Relaxed structures from a DFT study of HexSH adsorbed on amorphous SiO2 with 4.1 F per nm²

They can include metastable forms and reference structures, such as a clean host or a free molecule. Learned potentials proposed many of the starting structures, and made any amorphous part.

A slab (C6F6H20O54SSi29), relaxed in r2SCAN+rVV10 with the first 34 atoms held:
116
Lattice="12.0481 0 0 -0.1842 12.0409 0 0 0 34" pbc="T T F"
H 6.495 8.504 5
H 1.397 2.37 5.221
H 5.891 4.253 5.189
H 11.44 11.547 5.236
O 0.269 11.591 5.618
O 0.771 2.226 5.933
O 8.161 3.645 6.092
H 10.633 4.226 6.212
Si 6.606 3.958 6.436
Si 6.571 8.685 6.449
Si 0.771 0.764 6.654
O 7.192 10.182 6.744
H 2.94 4.14 6.884
Si 9.444 3.98 7.027
O 5.941 2.668 7.147
O 7.549 7.546 7.092
O 5.076 8.57 7.086
O 2.237 0.405 7.21
O 6.488 5.182 7.481
O 9.145 0.083 7.704
O 11.695 0.874 7.784
O 9.067 5.368 7.81
O 3.884 10.753 7.875
O 9.703 2.679 7.951
Si 7.654 6.183 7.968
Si 7.948 10.878 8
Si 3.326 0.06 8.346
Si 10.2 1.178 8.301
Si 4.285 9.267 8.312
O 8.806 9.659 8.647
O 2.967 8.441 8.835
O 6.863 11.426 9.101
O 5.329 9.28 9.562
O 2.308 11.819 9.685
Si 3.008 4.301 8.327
O 3.023 5.896 8.464
O 4.476 1.16 8.658
Si 5.357 2.516 8.66
O 4.372 3.741 8.991
O 1.786 3.612 9.136
O 7.313 6.46 9.519
Si 2.849 7.023 9.576
O 6.537 2.634 9.781
O 10.348 1.1 9.904
Si 9.191 9.486 10.22
O 1.403 6.789 10.278
O 10.67 10.034 10.482
O 11.741 3.276 10.57
O 4.127 7.037 10.589
Si 1.311 3.32 10.662
O 9.014 7.97 10.739
Si 7.104 11.495 10.708
O 9.052 3.182 10.764
Si 10.463 2.363 10.923
Si 4.974 8.397 10.923
O 7.951 0.874 11.046
Si 7.614 2.449 10.973
Si 7.672 7.086 10.955
Si 2.013 0.3 11.136
O 8.155 10.355 11.099
O 1.992 1.932 11.178
O 0.325 11.831 11.351
O 6.411 7.951 11.521
O 1.727 4.582 11.624
Si 1.186 6.117 11.746
O 5.856 11.35 11.737
Si 11.424 10.616 11.787
O 4.011 9.255 11.893
O 7.996 5.926 12.025
O 2.77 11.615 12.237
O 0.241 9.358 12.312
O 10.717 1.821 12.414
O 11.722 6.089 12.361
O 7.097 2.812 12.472
O 1.925 7.204 12.714
O 10.371 11.242 12.866
Si 3.356 10.287 12.96
H 3.898 3.105 13.131
Si 1.134 8.491 13.349
Si 5.896 11.375 13.378
Si 10.253 0.687 13.453
H 3.897 5.461 13.538
Si 8.549 5.667 13.504
F 9.195 4.229 13.568
O 8.718 1.014 13.811
Si 7.376 1.908 13.802
O 6.18 0.835 13.934
Si 11.307 6.495 13.895
O 9.707 6.706 13.931
O 2.259 9.518 13.878
F 7.111 10.508 13.87
O 4.538 10.751 13.951
C 4.038 3.422 14.171
H 2.43 4.854 14.292
H 5.116 3.432 14.353
C 3.523 4.844 14.362
O 0.056 7.828 14.374
F 7.37 5.747 14.528
S 1.679 2.102 14.618
F 11.056 0.815 14.797
F 11.695 5.322 14.864
H 3.994 7.478 14.895
H 3.962 1.44 15.021
C 3.42 2.382 15.095
F 7.342 2.847 15.055
H 1.315 1.387 15.691
C 3.95 5.482 15.679
H 2.482 7.049 15.678
H 5.036 5.382 15.794
C 3.572 6.955 15.762
H 3.447 2.718 16.132
H 3.497 4.95 16.524
C 4.044 7.627 17.043
H 5.131 7.567 17.134
H 3.764 8.681 17.068
H 3.611 7.144 17.922

A slab (C6F6H20O54SSi29), relaxed in r2SCAN+rVV10 with the first 34 atoms held:
116
Lattice="12.0481 0 0 -0.1842 12.0409 0 0 0 34" pbc="T T F"
H 6.495 8.504 5
H 1.397 2.37 5.221
H 5.891 4.253 5.189
H 11.44 11.547 5.236
O 0.269 11.591 5.618
O 0.771 2.226 5.933
O 8.161 3.645 6.092
H 10.633 4.226 6.212
Si 6.606 3.958 6.436
Si 6.571 8.685 6.449
Si 0.771 0.764 6.654
O 7.192 10.182 6.744
H 2.94 4.14 6.884
Si 9.444 3.98 7.027
O 5.941 2.668 7.147
O 7.549 7.546 7.092
O 5.076 8.57 7.086
O 2.237 0.405 7.21
O 6.488 5.182 7.481
O 9.145 0.083 7.704
O 11.695 0.874 7.784
O 9.067 5.368 7.81
O 3.884 10.753 7.875
O 9.703 2.679 7.951
Si 7.654 6.183 7.968
Si 7.948 10.878 8
Si 3.326 0.06 8.346
Si 10.2 1.178 8.301
Si 4.285 9.267 8.312
O 8.806 9.659 8.647
O 2.967 8.441 8.835
O 6.863 11.426 9.101
O 5.329 9.28 9.562
O 2.308 11.819 9.685
Si 3.013 4.292 8.329
O 2.998 5.888 8.465
O 4.469 1.165 8.659
Si 5.36 2.516 8.663
O 4.387 3.752 8.985
O 1.808 3.577 9.145
O 7.317 6.446 9.525
Si 2.842 7.023 9.57
O 6.535 2.614 9.787
O 10.343 1.092 9.902
Si 9.183 9.477 10.222
O 1.395 6.804 10.275
O 11.733 3.268 10.538
O 10.661 10.022 10.504
O 4.127 7.032 10.574
O 9.044 3.184 10.749
Si 1.302 3.307 10.663
O 9.01 7.961 10.734
Si 7.105 11.493 10.708
Si 10.453 2.366 10.907
Si 4.976 8.391 10.916
Si 7.614 2.44 10.98
Si 7.669 7.076 10.964
Si 2.003 0.287 11.135
O 7.964 0.865 11.057
O 8.146 10.345 11.099
O 1.959 1.919 11.218
O 0.318 11.813 11.355
O 6.41 7.953 11.516
O 1.677 4.582 11.619
Si 1.159 6.12 11.732
O 5.851 11.356 11.729
Si 11.407 10.612 11.808
O 3.999 9.245 11.876
O 8.003 5.943 12.057
O 2.749 11.601 12.249
O 11.697 6.12 12.347
O 10.71 1.84 12.402
O 0.223 9.359 12.354
O 7.121 2.794 12.483
O 1.919 7.187 12.715
H 3.967 5.941 12.824
O 10.361 11.263 12.88
Si 3.362 10.271 12.956
S 4.729 4.884 13.136
Si 1.135 8.48 13.361
Si 5.904 11.373 13.371
Si 10.27 0.718 13.465
Si 8.533 5.705 13.547
F 9.157 4.257 13.627
Si 7.379 1.911 13.825
F 7.128 10.51 13.849
O 6.194 0.825 13.944
O 8.75 1.055 13.881
Si 11.302 6.496 13.893
O 9.713 6.734 13.947
O 2.278 9.489 13.883
O 4.552 10.729 13.935
H 2.655 3.022 14.007
O 0.083 7.8 14.401
F 7.409 5.84 14.621
H 2.718 0.537 14.718
F 11.162 0.872 14.75
F 11.684 5.287 14.824
H 2.329 5.41 14.799
C 4.42 4.97 14.934
F 7.271 2.866 15.062
C 2.492 3.272 15.062
H 1.41 3.231 15.229
C 2.973 4.696 15.323
H 4.745 5.95 15.282
H 5.101 4.239 15.371
H 4.246 2.198 15.741
C 2.598 0.831 15.767
C 3.17 2.232 15.947
H 1.519 0.854 15.954
H 2.864 4.919 16.392
H 2.687 10.842 16.506
H 4.156 11.817 16.509
C 3.077 11.847 16.677
H 3.068 2.53 16.998
H 3.095 0.057 17.727

A slab (C6F6H20O54SSi29), relaxed in r2SCAN+rVV10 with the first 34 atoms held:
116
Lattice="12.0481 0 0 -0.1842 12.0409 0 0 0 34" pbc="T T F"
H 6.495 8.504 5
H 1.397 2.37 5.221
H 5.891 4.253 5.189
H 11.44 11.547 5.236
O 0.269 11.591 5.618
O 0.771 2.226 5.933
O 8.161 3.645 6.092
H 10.633 4.226 6.212
Si 6.606 3.958 6.436
Si 6.571 8.685 6.449
Si 0.771 0.764 6.654
O 7.192 10.182 6.744
H 2.94 4.14 6.884
Si 9.444 3.98 7.027
O 5.941 2.668 7.147
O 7.549 7.546 7.092
O 5.076 8.57 7.086
O 2.237 0.405 7.21
O 6.488 5.182 7.481
O 9.145 0.083 7.704
O 11.695 0.874 7.784
O 9.067 5.368 7.81
O 3.884 10.753 7.875
O 9.703 2.679 7.951
Si 7.654 6.183 7.968
Si 7.948 10.878 8
Si 3.326 0.06 8.346
Si 10.2 1.178 8.301
Si 4.285 9.267 8.312
O 8.806 9.659 8.647
O 2.967 8.441 8.835
O 6.863 11.426 9.101
O 5.329 9.28 9.562
O 2.308 11.819 9.685
Si 3.016 4.297 8.326
O 3.033 5.893 8.458
O 4.473 1.16 8.658
Si 5.359 2.513 8.66
O 4.379 3.741 8.992
O 1.796 3.596 9.13
O 7.316 6.452 9.524
Si 2.848 7.02 9.567
O 6.54 2.623 9.776
O 10.352 1.106 9.903
O 1.392 6.78 10.246
Si 9.178 9.483 10.224
O 10.653 10.037 10.502
O 11.739 3.291 10.556
O 4.118 7.037 10.591
Si 1.31 3.319 10.654
O 9.006 7.967 10.742
Si 7.099 11.501 10.71
O 9.047 3.19 10.752
Si 10.461 2.378 10.913
Si 4.968 8.397 10.921
Si 7.613 2.45 10.973
Si 7.665 7.081 10.963
Si 2.001 0.294 11.132
O 7.959 0.875 11.053
O 8.137 10.348 11.1
O 1.967 1.926 11.19
O 0.316 11.823 11.357
O 6.402 7.947 11.521
O 1.738 4.585 11.606
Si 1.185 6.117 11.718
O 5.846 11.37 11.734
Si 11.394 10.629 11.809
O 4.003 9.27 11.873
O 7.985 5.935 12.05
O 2.747 11.621 12.253
O 10.72 1.848 12.405
O 11.732 6.073 12.351
O 0.195 9.371 12.363
O 7.088 2.826 12.463
O 1.917 7.225 12.667
O 10.342 11.28 12.873
Si 3.358 10.289 12.956
H 3.528 2.971 13.311
Si 1.129 8.491 13.348
Si 5.892 11.398 13.377
Si 10.25 0.732 13.464
F 9.241 4.221 13.525
H 4.896 4.988 13.536
Si 8.588 5.657 13.507
O 8.724 1.079 13.841
Si 7.357 1.943 13.811
O 6.174 0.856 13.933
H 1.083 2.854 13.929
Si 11.336 6.466 13.893
O 9.743 6.702 13.922
H 3.927 7.174 13.904
O 2.267 9.506 13.871
F 7.115 10.537 13.862
O 4.54 10.753 13.943
H 2.403 5.045 14.165
H 1.895 1.319 14.259
C 3.203 3.058 14.355
O 0.101 7.782 14.391
C 1.855 2.375 14.537
C 4.526 5.212 14.546
F 7.47 5.717 14.592
H 5.523 7.12 14.629
C 3.178 4.531 14.747
C 4.505 6.729 14.72
F 11.11 0.87 14.768
F 11.709 5.271 14.841
H 3.963 2.544 14.955
F 7.286 2.902 15.042
H 5.246 4.775 15.242
H 1.521 2.426 15.575
H 2.873 4.613 15.796
C 3.909 7.231 16.029
H 2.863 6.931 16.128
H 3.935 8.321 16.069
H 5.949 6.965 17.227
S 4.703 6.563 17.527
